Relaxed structures from a DFT study of the reaction Si-O + HCl → Si-Cl + H-O of one molecule with one Si-O bond in amorphous SiO2 with one OH group to six Si (modelled as Si36O75H6)

They can include metastable forms, forms that only their symmetry keeps from distorting, and reference structures, such as a clean host or a free molecule. Many lattices were held, and may come from another functional. Learned potentials proposed many of the starting structures, and made any amorphous part.

A cell of the film with the gas or its products, at a minimum along the reaction's path (1 Cl, 7 H, 75 O and 36 Si atoms), relaxed in r2SCAN+rVV10:
119
Lattice="11.7475 0.0264 -0.0917 0.0264 11.8436 -0.0586 -0.0916 -0.0584 12.0127" pbc="T T T"
Si 2.927 6.432 0.1
Si 5.596 10.491 0.13
O 9.137 10.735 0.258
Si 9.957 7.442 0.359
O 1.963 7.7 0.396
O 9.603 5.881 0.487
Si 9.527 0.422 0.615
O 2.238 5.075 0.609
O 0.606 9.921 0.598
O 11.149 0.437 0.785
O 4.356 6.733 0.803
Si 10.067 4.374 0.861
O 6.031 11.81 0.959
Si 2.74 1.615 1.134
O 4.973 9.353 1.085
O 1.999 0.193 1.299
Si 0.601 11.303 1.421
O 11.533 4.457 1.514
O 1.788 2.771 1.715
Si 1.383 4.329 1.748
Si 4.819 7.912 1.799
O 10.38 8.081 1.771
O 4.139 1.604 1.94
O 8.986 3.679 1.858
O 8.956 1.018 2.016
Si 5.634 1.049 2.171
O 6.703 2.262 2.178
O 6.253 7.532 2.456
Si 8.28 2.393 2.57
O 7.568 9.848 2.848
O 3.635 8.027 2.906
O 0.412 10.976 2.992
O 1.775 5.057 3.132
H 7.057 10.633 3.102
Si 10.196 7.839 3.347
Si 7.229 8.386 3.44
O 5.731 0.218 3.575
O 11.003 6.5 3.744
O 8.626 7.61 3.673
O 10.815 9.098 4.128
O 8.432 2.538 4.191
Si 3.293 8.824 4.258
Si 0.367 10.026 4.295
O 4.143 10.179 4.255
O 1.714 9.098 4.401
O 2.229 2.985 4.634
Si 1.928 4.575 4.656
O 7.014 4.609 4.705
Si 4.793 11.568 4.726
O 4.934 2.732 4.83
H 5.404 3.579 4.894
O 6.459 8.497 4.854
O 9.697 4.655 5.044
O 3.497 0.685 5.052
Si 10.912 5.686 5.136
Si 8.342 3.807 5.211
H 6.75 5.423 5.17
Si 3.488 2.272 5.355
O 3.185 5.275 5.381
H 3.301 6.241 5.45
O 0.541 4.835 5.467
O 3.914 7.907 5.488
O 0.192 10.937 5.61
Si 5.48 7.966 6.005
O 5.705 11.372 6.042
O 10.686 6.794 6.287
O 5.989 6.472 6.409
O 8.212 3.515 6.815
O 3.185 2.486 6.941
H 0.247 3.376 6.927
O 5.583 8.995 7.226
Si 0.035 10.767 7.211
O 11.401 2.907 7.416
O 5.122 4.152 7.411
Si 6.124 10.522 7.354
O 10.302 10.312 7.537
O 7.722 10.486 7.5
O 8.829 8.072 7.708
O 1.116 9.659 7.654
Si 5.748 5.596 7.774
Si 10.018 6.936 7.751
O 0.354 0.332 7.963
Si 3.75 3.546 8.002
Si 8.959 9.654 8.129
Si 8.387 4.312 8.232
O 9.544 5.441 8.16
O 2.74 4.785 8.299
O 2.21 7.369 8.341
O 7.098 5.257 8.55
Si 0.088 1.781 8.598
O 4.708 6.475 8.625
O 11.137 7.531 8.737
O 5.446 11.169 8.67
Si 1.935 8.895 8.793
Si 3.135 6.212 8.959
O 3.395 9.573 8.953
O 3.035 0.294 9.382
O 3.974 2.768 9.406
O 8.545 3.232 9.428
O 1.391 2.264 9.465
Si 4.085 10.909 9.505
O 10.641 1.688 9.577
H 11.001 7.568 9.702
O 8.923 9.814 9.746
Si 2.844 1.765 9.995
H 0.892 3.924 10.108
Cl 0.275 5.062 10.083
O 1.219 9.034 10.235
Si 9.511 2.42 10.45
O 3.089 6.217 10.551
O 4.359 10.83 11.088
Si 8.332 9.654 11.241
O 6.744 9.889 11.271
O 8.86 1.245 11.374
O 11.142 7.731 11.41
O 10.1 3.456 11.526
O 2.939 1.827 11.587
O 8.588 8.135 11.747
Si 0.77 8.577 11.703

A cell of the film with the gas or its products, at a minimum along the reaction's path (1 Cl, 7 H, 75 O and 36 Si atoms), relaxed in r2SCAN+rVV10:
119
Lattice="11.7475 0.0264 -0.0917 0.0264 11.8436 -0.0586 -0.0916 -0.0584 12.0127" pbc="T T T"
Si 3.023 6.385 0.211
Si 5.6 10.429 0.155
O 9.107 10.772 0.183
O 2.164 7.722 0.289
Si 9.949 7.458 0.418
Si 9.546 0.429 0.6
O 9.526 5.917 0.603
O 11.172 0.385 0.736
O 2.307 5.055 0.68
O 0.678 9.849 0.69
Si 10.039 4.397 0.785
O 4.473 6.666 0.861
O 6.048 11.75 0.969
Si 2.758 1.598 1.129
O 4.979 9.3 1.128
O 2.015 0.175 1.273
O 11.538 4.421 1.372
Si 0.621 11.282 1.423
O 1.804 2.741 1.745
Si 1.36 4.284 1.745
O 9.018 3.601 1.765
O 10.121 8.176 1.848
O 4.163 1.567 1.921
Si 4.863 7.877 1.873
O 8.998 0.968 2.035
O 6.731 2.212 2.142
Si 5.654 1.01 2.163
Si 8.306 2.356 2.539
O 6.284 7.529 2.555
O 3.622 7.923 2.923
O 7.553 9.858 2.959
O 0.398 11.031 3.004
O 1.646 5.027 3.138
H 7.044 10.655 3.185
Si 10.114 7.898 3.425
O 5.741 0.197 3.583
Si 7.204 8.411 3.572
O 10.959 6.564 3.775
O 8.584 7.647 3.898
O 4.115 10.137 4.123
O 8.425 2.554 4.154
Si 3.244 8.798 4.226
O 10.778 9.163 4.158
O 1.671 9.091 4.333
Si 0.349 10.063 4.293
O 7.013 4.639 4.645
O 4.821 2.714 4.707
O 2.121 2.996 4.687
Si 1.87 4.595 4.668
Si 4.718 11.525 4.656
O 3.399 0.639 4.852
H 5.264 3.561 4.861
O 6.357 8.526 4.937
O 9.706 4.636 5.016
H 6.723 5.432 5.126
Si 8.325 3.825 5.172
Si 10.869 5.723 5.158
Si 3.4 2.199 5.266
O 3.197 5.285 5.268
H 3.262 6.244 5.425
O 0.541 4.964 5.521
O 3.812 7.95 5.521
O 0.239 10.95 5.628
O 5.507 11.324 6.049
Si 5.368 7.961 6.063
O 10.565 6.778 6.337
O 5.831 6.446 6.421
O 8.143 3.539 6.774
O 3.212 2.247 6.882
H 0.364 3.546 7.181
Si -0.012 10.757 7.216
O 5.052 4.025 7.281
O 5.493 8.963 7.305
Si 6.025 10.503 7.349
O 11.476 2.902 7.373
O 10.232 10.29 7.441
O 7.632 10.492 7.388
Si 5.557 5.496 7.724
O 8.731 8.093 7.703
O 1.045 9.632 7.695
Si 9.879 6.927 7.798
Si 3.688 3.401 7.883
O 0.26 0.311 7.998
O 2.596 4.601 8.015
Si 8.873 9.687 8.058
Si 8.239 4.301 8.217
O 9.401 5.429 8.21
O 2.124 7.337 8.407
O 6.917 5.212 8.524
Si 0.053 1.787 8.609
O 4.412 6.227 8.58
O 5.403 11.143 8.695
Si 1.872 8.876 8.835
Si 2.744 5.944 8.944
O 10.891 7.52 8.893
O 3.332 9.551 9.005
O 3.018 0.278 9.446
O 3.898 2.773 9.361
O 8.389 3.194 9.394
H 11.462 6.88 9.361
O 10.545 1.731 9.521
O 1.333 2.205 9.504
Si 4.048 10.882 9.547
O 8.811 9.941 9.658
Si 2.791 1.767 10.007
Cl 0.908 5.33 10.029
O 1.126 9.009 10.262
Si 9.449 2.488 10.406
H 4.386 6.274 10.472
O 3.44 6.075 10.624
O 4.351 10.764 11.123
Si 8.334 9.667 11.171
O 10.046 3.66 11.341
O 6.731 9.786 11.303
O 8.889 1.357 11.438
O 2.957 1.865 11.595
O 8.714 8.154 11.589
O 11.282 7.566 11.695
Si 0.807 8.522 11.753

A cell of the film after the reaction (1 Cl, 7 H, 75 O and 36 Si atoms), relaxed in r2SCAN+rVV10:
119
Lattice="11.7475 0.0264 -0.0917 0.0264 11.8436 -0.0586 -0.0916 -0.0584 12.0127" pbc="T T T"
Si 3.018 6.386 0.211
Si 5.596 10.431 0.153
O 9.106 10.771 0.189
O 2.157 7.722 0.285
Si 9.949 7.456 0.411
Si 9.545 0.429 0.604
O 9.526 5.913 0.59
O 11.171 0.386 0.739
O 2.304 5.056 0.682
O 0.677 9.852 0.682
Si 10.043 4.396 0.786
O 4.467 6.668 0.863
O 6.042 11.752 0.967
Si 2.754 1.6 1.13
O 4.975 9.301 1.126
O 2.016 0.175 1.277
O 11.537 4.429 1.384
Si 0.621 11.281 1.422
O 1.799 2.741 1.748
O 9.018 3.602 1.765
Si 1.359 4.286 1.751
O 10.133 8.167 1.844
O 4.161 1.574 1.917
Si 4.86 7.88 1.873
O 8.999 0.969 2.04
O 6.73 2.213 2.138
Si 5.651 1.013 2.161
Si 8.305 2.357 2.54
O 6.282 7.53 2.552
O 3.622 7.926 2.925
O 7.555 9.857 2.958
O 0.398 11.023 3.001
O 1.653 5.028 3.143
H 7.046 10.653 3.181
Si 10.119 7.892 3.421
O 5.739 0.2 3.581
Si 7.206 8.409 3.569
O 10.961 6.558 3.774
O 8.586 7.642 3.886
O 4.12 10.137 4.128
O 8.42 2.556 4.155
Si 3.247 8.799 4.231
O 10.781 9.156 4.156
O 1.674 9.092 4.341
Si 0.349 10.059 4.293
O 4.823 2.716 4.707
O 2.122 2.994 4.694
Si 1.871 4.593 4.674
O 7.005 4.639 4.654
Si 4.722 11.527 4.658
O 3.402 0.64 4.855
H 5.27 3.562 4.861
O 6.364 8.52 4.937
O 9.7 4.637 5.019
H 6.714 5.428 5.14
Si 8.319 3.825 5.177
Si 10.867 5.72 5.159
Si 3.405 2.2 5.269
O 3.194 5.285 5.279
H 3.261 6.243 5.436
O 0.535 4.952 5.522
O 3.818 7.949 5.524
O 0.232 10.952 5.624
O 5.515 11.328 6.049
Si 5.375 7.96 6.065
O 10.566 6.78 6.333
O 5.837 6.446 6.427
O 8.142 3.538 6.779
O 3.215 2.248 6.885
H 0.334 3.507 7.118
Si -0.01 10.759 7.214
O 5.054 4.025 7.286
O 5.5 8.966 7.304
O 11.44 2.906 7.385
O 10.235 10.296 7.448
Si 6.029 10.507 7.351
O 7.636 10.5 7.396
Si 5.56 5.496 7.731
O 8.735 8.098 7.703
O 1.047 9.631 7.686
Si 9.881 6.93 7.795
Si 3.691 3.401 7.887
O 0.27 0.314 7.991
O 2.6 4.602 8.019
Si 8.876 9.69 8.063
Si 8.244 4.302 8.221
O 9.401 5.434 8.208
O 2.127 7.337 8.403
O 6.919 5.209 8.531
Si 0.048 1.786 8.607
O 4.415 6.23 8.584
O 5.402 11.148 8.695
Si 1.874 8.877 8.828
Si 2.745 5.945 8.945
O 10.898 7.522 8.886
O 3.334 9.553 8.996
O 3.013 0.278 9.446
O 3.9 2.771 9.365
O 8.401 3.198 9.399
H 11.467 6.881 9.356
O 10.547 1.716 9.526
O 1.333 2.211 9.492
Si 4.046 10.884 9.544
O 8.815 9.94 9.663
Si 2.786 1.768 10.005
Cl 0.909 5.334 10.031
O 1.13 9.013 10.255
Si 9.456 2.483 10.41
H 4.386 6.275 10.473
O 3.439 6.076 10.625
O 4.347 10.762 11.12
Si 8.332 9.668 11.175
O 10.063 3.648 11.347
O 6.73 9.791 11.301
O 8.887 1.356 11.442
O 2.943 1.866 11.594
O 8.706 8.154 11.596
O 11.276 7.573 11.679
Si 0.804 8.525 11.744

A cell of the film with the gas or its products, at a minimum along the reaction's path (1 Cl, 7 H, 75 O and 36 Si atoms), relaxed in r2SCAN+rVV10:
119
Lattice="11.7475 0.0264 -0.0917 0.0264 11.8436 -0.0586 -0.0916 -0.0584 12.0127" pbc="T T T"
Si 2.884 6.519 0.105
Si 5.642 10.505 0.149
O 9.174 10.796 0.276
Si 10.025 7.491 0.359
O 2.045 7.869 0.391
O 2.067 5.204 0.529
O 0.565 10.01 0.509
O 9.63 5.947 0.569
Si 9.554 0.475 0.653
Si 10.058 4.412 0.834
O 4.316 6.72 0.833
O 11.169 0.521 0.851
O 4.98 9.338 1.039
O 6.067 11.795 1.023
Si 2.784 1.633 1.11
O 2.014 0.228 1.283
Si 0.616 11.339 1.408
O 11.505 4.393 1.539
O 1.85 2.828 1.63
Si 1.36 4.356 1.697
O 8.984 3.655 1.788
Si 4.82 7.918 1.793
O 10.378 8.186 1.773
O 4.145 1.592 1.978
O 8.934 1.012 2.054
Si 5.644 1.056 2.2
O 6.686 2.289 2.162
O 6.256 7.536 2.448
Si 8.264 2.408 2.544
O 7.561 9.852 2.818
O 3.661 8.083 2.919
O 0.456 10.951 2.97
O 1.804 5.069 3.075
H 7.086 10.649 3.099
Si 10.208 7.878 3.335
Si 7.239 8.393 3.422
O 5.759 0.256 3.621
O 11.011 6.518 3.686
O 8.64 7.631 3.669
O 8.389 2.555 4.162
O 10.844 9.104 4.161
Si 3.323 8.858 4.282
Si 0.395 10.039 4.297
O 4.176 10.212 4.325
O 1.745 9.116 4.433
O 2.269 2.989 4.585
Si 1.954 4.58 4.596
O 7.035 4.679 4.672
O 6.481 8.506 4.846
Si 4.849 11.597 4.787
O 4.967 2.772 4.878
H 5.393 3.643 4.886
O 9.731 4.607 4.947
Si 10.918 5.666 5.053
O 3.562 0.714 5.155
Si 8.341 3.832 5.161
H 6.786 5.482 5.16
O 3.205 5.284 5.33
Si 3.51 2.312 5.375
O 0.562 4.847 5.401
H 3.328 6.249 5.396
O 3.943 7.91 5.492
O 0.223 10.977 5.596
Si 5.507 7.991 6.004
O 5.807 11.384 6.07
O 10.628 6.734 6.225
O 6.034 6.513 6.445
O 8.215 3.547 6.765
O 3.142 2.597 6.939
H 0.267 3.368 6.92
O 5.602 9.015 7.228
Si 0.113 10.836 7.203
O 5.107 4.228 7.4
Si 6.235 10.507 7.362
O 11.436 3.008 7.499
O 7.833 10.357 7.453
O 1.246 9.768 7.634
O 10.421 10.307 7.578
Si 5.793 5.627 7.795
Si 10.17 6.827 7.776
O 0.39 0.417 7.933
O 9.081 8.03 7.941
Si 3.721 3.65 7.997
Si 8.426 4.276 8.204
O 9.616 5.363 8.191
Si 9.09 9.646 8.19
O 2.729 4.916 8.277
O 2.313 7.485 8.319
H 0.567 6.905 8.444
Si 0.142 1.843 8.642
O 7.143 5.238 8.562
O 4.794 6.498 8.715
O 11.442 7.191 8.685
O 5.617 11.172 8.699
Si 2.045 9.026 8.8
Si 3.202 6.3 8.973
O 3.508 9.661 8.988
O 3.213 0.4 9.316
O 3.982 2.91 9.408
O 8.553 3.164 9.367
O 1.447 2.28 9.494
Si 4.225 11.001 9.51
O 10.693 1.711 9.616
O 8.977 9.949 9.774
Si 2.913 1.836 9.987
O 1.251 9.101 10.193
Si 9.554 2.475 10.449
O 2.998 6.303 10.542
H 6.628 4.84 10.598
O 4.442 10.923 11.098
Si 8.39 9.708 11.258
O 6.796 9.906 11.299
O 8.921 1.354 11.443
O 10.128 3.642 11.405
O 11.238 7.694 11.456
O 3.057 1.814 11.576
Cl 6.36 4.257 11.712
O 8.671 8.182 11.709
Si 0.781 8.638 11.661

A cell of the film with the gas or its products, at a minimum along the reaction's path (1 Cl, 7 H, 75 O and 36 Si atoms), relaxed in r2SCAN+rVV10:
119
Lattice="11.7475 0.0264 -0.0917 0.0264 11.8436 -0.0586 -0.0916 -0.0584 12.0127" pbc="T T T"
Si 2.862 6.522 0.101
Si 5.64 10.497 0.135
O 9.172 10.8 0.273
Si 10.027 7.495 0.354
O 2.035 7.881 0.382
O 2.025 5.217 0.521
O 0.557 10.024 0.488
Si 9.548 0.481 0.644
O 9.641 5.949 0.567
H 6.273 3.802 0.735
O 11.162 0.533 0.844
Si 10.052 4.41 0.824
O 4.29 6.702 0.844
O 4.983 9.319 1.014
O 6.057 11.785 1.02
Si 2.777 1.632 1.106
O 2.005 0.23 1.297
Si 0.603 11.343 1.401
O 1.854 2.836 1.622
O 11.487 4.367 1.553
Si 1.343 4.356 1.696
O 8.951 3.662 1.763
Si 4.812 7.91 1.784
O 10.394 8.185 1.767
O 8.923 1.012 2.047
O 4.144 1.597 1.968
O 6.675 2.297 2.134
Si 5.637 1.048 2.192
O 6.246 7.519 2.438
Si 8.26 2.409 2.536
O 7.545 9.837 2.798
O 3.659 8.1 2.91
O 0.429 10.948 2.96
O 1.797 5.071 3.07
H 7.087 10.638 3.095
Si 10.207 7.873 3.327
Si 7.231 8.378 3.409
O 5.767 0.268 3.618
O 8.637 7.623 3.648
O 11.011 6.514 3.678
O 8.368 2.557 4.151
O 10.836 9.098 4.161
Si 3.319 8.873 4.273
Si 0.382 10.04 4.29
O 4.176 10.226 4.32
O 1.74 9.131 4.419
O 2.274 2.998 4.582
Si 1.959 4.588 4.593
O 7.054 4.7 4.67
O 6.475 8.496 4.833
Si 4.858 11.604 4.786
O 4.972 2.794 4.869
H 5.391 3.668 4.897
O 9.754 4.578 4.919
Si 10.918 5.66 5.044
O 3.577 0.728 5.153
Si 8.348 3.835 5.157
H 6.792 5.489 5.178
O 3.217 5.292 5.315
Si 3.519 2.327 5.373
O 0.574 4.864 5.405
H 3.331 6.258 5.392
O 3.932 7.923 5.484
O 0.212 10.979 5.589
Si 5.496 7.99 5.994
O 5.823 11.386 6.061
O 10.598 6.723 6.211
O 6.005 6.509 6.435
O 8.233 3.551 6.758
O 3.154 2.606 6.936
H 0.281 3.367 6.931
O 5.6 9.017 7.214
Si 0.111 10.827 7.197
O 5.123 4.225 7.422
Si 6.239 10.504 7.356
O 11.437 2.99 7.488
O 7.836 10.347 7.458
O 1.255 9.762 7.613
O 10.424 10.288 7.572
Si 5.803 5.634 7.804
Si 10.173 6.816 7.773
O 0.384 0.402 7.937
O 9.081 8.016 7.948
Si 3.733 3.649 8.005
Si 8.434 4.286 8.202
O 9.652 5.345 8.2
Si 9.094 9.632 8.191
O 2.739 4.914 8.283
O 2.32 7.481 8.309
H 0.579 6.905 8.414
O 7.177 5.276 8.521
Si 0.135 1.831 8.64
O 4.8 6.503 8.722
O 11.457 7.2 8.656
O 5.615 11.173 8.689
Si 2.048 9.022 8.786
Si 3.209 6.301 8.973
O 3.512 9.654 8.978
O 3.204 0.39 9.308
O 3.975 2.897 9.411
O 8.55 3.16 9.353
O 1.437 2.269 9.494
Si 4.223 10.997 9.499
O 10.684 1.702 9.613
O 8.989 9.941 9.774
Si 2.904 1.824 9.981
O 1.249 9.107 10.177
Si 9.545 2.477 10.438
O 2.986 6.308 10.54
O 4.441 10.921 11.088
Si 8.392 9.708 11.255
O 6.799 9.915 11.285
O 8.908 1.362 11.439
O 10.126 3.64 11.398
O 11.23 7.706 11.437
O 3.049 1.797 11.572
Cl 6.297 4.258 11.572
Si 0.774 8.649 11.644
O 8.665 8.186 11.721

A cell of the film with the gas or its products, at a minimum along the reaction's path (1 Cl, 7 H, 75 O and 36 Si atoms), relaxed in r2SCAN+rVV10:
119
Lattice="11.7475 0.0264 -0.0917 0.0264 11.8436 -0.0586 -0.0916 -0.0584 12.0127" pbc="T T T"
Si 2.54 6.634 -0.01
Si 5.457 10.518 0.148
O 1.581 7.911 0.173
Si 9.675 6.953 0.264
O 9.261 10.529 0.281
O 1.79 5.305 0.477
O 0.626 10.226 0.492
Si 9.44 0.24 0.735
O 3.943 6.867 0.771
O 8.987 5.602 0.854
Si 9.791 4.19 1.032
O 4.587 9.455 0.99
O 5.636 0.033 1.056
O 11.005 0.507 1.1
Si 2.669 1.781 1.19
O 1.922 0.385 1.438
O 1.624 2.936 1.533
O 10.463 7.714 1.459
Si 0.571 11.421 1.54
O 11.272 4.474 1.6
Si 1.129 4.453 1.664
Si 4.518 8.024 1.736
O 8.928 3.296 2.045
O 8.639 0.671 2.086
O 3.965 1.82 2.151
Si 5.378 1.06 2.278
O 6.542 2.17 2.32
O 5.989 7.624 2.286
Si 8.111 2.077 2.707
O 3.451 8.184 2.943
O 7.258 9.893 2.934
O 1.662 5.085 3.047
Si 10.093 7.661 3.039
O 0.5 10.876 3.062
O 8.485 7.633 3.224
H 6.696 10.619 3.247
Si 7.043 8.341 3.303
O 5.413 0.164 3.639
O 10.71 6.288 3.611
O 10.751 8.914 3.796
O 8.255 2.193 4.328
Si 0.238 9.845 4.276
Si 3.155 8.788 4.397
Si 1.876 4.56 4.55
O 2.191 2.958 4.559
O 1.564 8.934 4.589
O 3.903 10.186 4.604
O 7.162 4.518 4.793
O 6.428 8.16 4.795
O 9.838 4.152 4.919
Si 4.667 11.561 4.935
H 5.24 3.669 4.965
Si 10.765 5.459 4.983
O 4.882 2.78 5.084
Si 8.379 3.53 5.245
O 3.199 5.196 5.213
H 6.943 5.309 5.311
O 0.53 4.926 5.399
H 3.312 6.153 5.374
O 3.488 0.752 5.465
Si 3.384 2.371 5.506
O 3.864 7.753 5.475
O 11.589 10.688 5.515
Si 5.427 7.804 5.996
O 5.835 11.279 6.02
O 10.215 6.485 6.106
O 5.885 6.347 6.566
O 8.313 3.283 6.855
O 2.868 2.841 6.994
O 5.518 8.92 7.149
Si 11.648 10.756 7.126
H 0.532 3.123 7.208
O 7.884 9.951 7.216
Si 6.321 10.334 7.243
O 0.006 0.429 7.714
O 4.946 4.156 7.737
Si 10.178 6.573 7.72
O 1.15 9.845 7.708
O 10.348 10.138 7.826
Si 3.37 3.949 8.049
O 2.689 5.446 8.018
Si 5.782 5.514 7.977
O 0.189 3.04 8.107
H 0.648 6.329 8.142
O 9.718 5.109 8.245
O 11.67 6.97 8.245
O 9.196 7.785 8.157
Si 8.473 4.07 8.271
Si 8.999 9.403 8.263
O 2.882 8.042 8.379
O 3.492 10.623 8.431
O 7.214 5.073 8.521
O 6.018 11.099 8.634
Si 2.346 9.53 8.718
Si 0.214 1.582 8.821
O 4.938 6.46 8.991
Si 3.314 6.624 8.978
Si 4.593 11.38 9.337
O 4.239 1.112 9.433
O 8.572 2.96 9.446
O 1.594 1.269 9.612
O 3.118 3.429 9.557
H 11.328 8.245 9.741
O 10.793 1.612 9.839
O 8.543 9.779 9.763
Si 2.995 1.912 10.092
O 1.958 9.618 10.282
O 2.749 6.403 10.443
O 11.24 8.881 10.474
Si 9.513 2.255 10.572
O 4.532 10.816 10.835
Cl 10.85 6.11 10.902
Si 8.285 9.507 11.333
Si 0.874 9.11 11.377
O 8.84 1.067 11.465
O 9.91 3.387 11.636
O 8.536 7.931 11.644
O 3.101 1.871 11.688
O 6.746 9.802 11.686

A cell of the film after the reaction (1 Cl, 7 H, 75 O and 36 Si atoms), relaxed in r2SCAN+rVV10:
119
Lattice="11.7475 0.0264 -0.0917 0.0264 11.8436 -0.0586 -0.0916 -0.0584 12.0127" pbc="T T T"
Si 2.524 6.903 0.039
Si 5.416 10.46 0.113
Si 9.764 6.955 0.206
O 1.894 8.369 0.155
O 9.094 10.491 0.273
O 1.464 10.864 0.437
Si 9.357 0.205 0.691
O 9.208 5.527 0.741
O 1.492 5.916 0.747
O 3.994 6.908 0.734
O 10.952 0.318 0.917
O 5.726 11.839 0.904
Si 9.948 4.093 0.955
O 4.629 9.478 1.108
Si 2.685 1.987 1.241
O 2.249 3.521 1.248
O 10.491 7.69 1.455
O 11.436 4.234 1.566
Si 0.652 11.675 1.571
Si 1.231 4.673 1.705
Si 4.57 8.004 1.768
O 1.498 1.142 1.932
O 9.008 3.246 1.954
O 8.665 0.648 2.089
O 4.014 1.731 2.11
Si 5.442 1.013 2.203
O 6.577 2.157 2.194
O 6.044 7.584 2.282
Si 8.131 2.084 2.649
O 0.464 10.8 2.917
Si 10.121 7.565 3.03
O 3.504 8.093 2.98
O 7.341 9.809 3.038
O 1.628 5.129 3.191
O 8.519 7.53 3.243
Si 7.085 8.249 3.345
H 6.755 10.544 3.272
O 5.514 0.158 3.596
O 10.733 6.168 3.564
O 10.802 8.805 3.781
Si 0.234 9.823 4.184
O 8.184 2.213 4.271
Si 3.19 8.797 4.387
O 1.602 9 4.528
O 3.978 10.186 4.515
O 2.221 2.962 4.621
Si 1.855 4.552 4.664
O 7.198 4.587 4.755
O 6.436 8.004 4.816
O 9.846 4.036 4.89
Si 4.748 11.55 4.889
H 5.174 3.761 5.021
Si 10.727 5.373 4.965
O 4.902 2.845 5.154
Si 8.344 3.526 5.222
H 6.961 5.331 5.329
O 3.58 0.748 5.431
O 3.148 5.211 5.364
O 11.493 10.697 5.376
O 0.48 4.868 5.49
H 3.248 6.174 5.489
O 3.847 7.797 5.525
Si 3.419 2.358 5.558
O 10.068 6.393 6.029
Si 5.416 7.745 6.029
O 5.884 11.233 6.003
O 5.762 6.273 6.628
O 8.238 3.298 6.835
Si 11.645 10.719 6.984
O 2.884 2.751 7.061
H 0.399 3.107 7.183
O 5.596 8.87 7.16
O 7.936 9.971 7.237
Si 6.36 10.304 7.248
O 1.215 9.818 7.387
O -0.006 0.392 7.578
Si 10.182 6.511 7.649
O 10.429 10.074 7.812
O 4.898 4.083 7.905
H 0.64 6.102 7.904
O 0.149 2.982 8.107
Si 5.697 5.474 8.063
O -0.018 6.787 8.105
O 9.235 7.748 8.093
Si 3.32 3.835 8.177
O 9.683 5.078 8.237
O 2.61 5.318 8.151
Si 9.062 9.356 8.239
Si 8.417 4.071 8.264
O 3.506 10.481 8.344
O 2.776 7.951 8.383
Si 2.263 9.473 8.544
O 7.167 5.079 8.55
O 5.994 11.042 8.645
Si 0.141 1.491 8.746
Si 3.201 6.558 9.049
O 4.834 6.419 9.069
Si 4.537 11.248 9.316
O 8.52 2.955 9.438
O 4.138 0.967 9.459
O 1.485 1.14 9.574
O 10.667 1.458 9.709
O 3.033 3.27 9.667
O 8.603 9.686 9.756
O 1.647 9.747 9.996
Si 2.876 1.728 10.132
Si 9.486 2.203 10.509
O 2.614 6.412 10.521
Cl 10.949 6.448 10.733
O 4.422 10.658 10.815
O 11.216 9.408 11.214
Si 8.197 9.415 11.29
O 8.768 1.07 11.45
O 10.047 3.309 11.539
Si 1.064 9.555 11.474
O 6.647 9.686 11.562
O 2.911 1.533 11.724
O 8.506 7.876 11.69
H 10.628 9.819 11.866

A cell of the film after the gas was taken out (6 H, 75 O and 36 Si atoms), relaxed in r2SCAN+rVV10:
117
Lattice="11.7475 0.0264 -0.0917 0.0264 11.8436 -0.0586 -0.0916 -0.0584 12.0127" pbc="T T T"
Si 2.863 6.52 0.107
Si 5.638 10.494 0.14
O 9.172 10.81 0.276
Si 10.035 7.495 0.353
O 2.052 7.889 0.383
O 2.019 5.224 0.539
O 9.645 5.946 0.544
O 0.56 10.023 0.5
Si 9.553 0.492 0.643
O 11.169 0.537 0.832
Si 10.063 4.412 0.829
O 4.301 6.692 0.836
O 4.98 9.311 1.012
O 6.046 11.782 1.024
Si 2.775 1.631 1.124
O 2.005 0.229 1.311
Si 0.601 11.347 1.406
O 1.848 2.836 1.631
O 11.487 4.381 1.58
O 8.94 3.676 1.745
Si 1.345 4.359 1.715
Si 4.815 7.902 1.782
O 10.392 8.172 1.774
O 8.94 1.035 2.043
O 4.138 1.592 1.987
O 6.677 2.284 2.143
Si 5.637 1.05 2.199
O 6.251 7.514 2.433
Si 8.251 2.424 2.53
O 7.542 9.836 2.805
O 3.661 8.089 2.908
O 0.411 10.958 2.963
O 1.811 5.067 3.087
H 7.076 10.634 3.097
Si 10.204 7.872 3.336
Si 7.228 8.375 3.412
O 5.762 0.259 3.621
O 11.015 6.519 3.695
O 8.633 7.621 3.656
O 8.384 2.577 4.146
O 10.825 9.104 4.163
Si 3.31 8.87 4.266
Si 0.373 10.043 4.288
O 4.165 10.222 4.316
O 1.73 9.128 4.401
O 2.284 2.995 4.608
Si 1.967 4.585 4.611
O 7.043 4.689 4.707
O 6.46 8.489 4.83
Si 4.853 11.597 4.787
O 4.983 2.78 4.897
H 5.412 3.65 4.913
O 9.744 4.604 4.949
Si 10.925 5.667 5.062
O 3.575 0.721 5.168
Si 8.351 3.834 5.174
H 6.781 5.481 5.208
O 3.217 5.293 5.339
Si 3.528 2.318 5.395
O 0.575 4.855 5.412
H 3.331 6.26 5.405
O 3.915 7.925 5.484
O 0.213 10.978 5.591
Si 5.48 7.988 5.991
O 5.82 11.373 6.061
O 10.631 6.734 6.233
O 5.98 6.505 6.432
O 8.249 3.533 6.777
H 0.315 3.364 6.908
O 3.164 2.592 6.961
O 5.593 9.01 7.216
Si 0.11 10.825 7.198
O 5.129 4.218 7.447
Si 6.238 10.494 7.355
O 11.47 2.991 7.466
O 7.833 10.332 7.455
O 1.246 9.752 7.614
O 10.421 10.294 7.574
Si 5.798 5.638 7.807
Si 10.186 6.817 7.789
O 0.394 0.398 7.94
Si 3.734 3.647 8.023
O 9.091 8.014 7.962
Si 8.435 4.293 8.211
O 9.663 5.342 8.205
Si 9.094 9.632 8.195
O 2.737 4.912 8.285
O 2.318 7.48 8.322
H 0.584 6.903 8.447
O 7.186 5.299 8.505
Si 0.145 1.834 8.627
O 4.797 6.502 8.732
O 11.461 7.197 8.688
O 5.621 11.168 8.69
Si 2.046 9.024 8.789
Si 3.206 6.298 8.98
O 3.508 9.663 8.968
O 3.219 0.401 9.312
O 3.973 2.913 9.442
O 8.53 3.199 9.399
O 1.436 2.265 9.504
Si 4.227 10.998 9.499
O 10.672 1.722 9.577
O 8.986 9.951 9.776
Si 2.904 1.826 9.997
O 1.255 9.118 10.184
Si 9.557 2.487 10.439
O 2.983 6.289 10.547
O 4.441 10.912 11.086
Si 8.395 9.715 11.259
O 6.801 9.912 11.293
O 8.918 1.366 11.43
O 10.163 3.63 11.409
O 11.245 7.704 11.448
O 3.044 1.792 11.586
O 8.678 8.193 11.719
Si 0.784 8.653 11.651
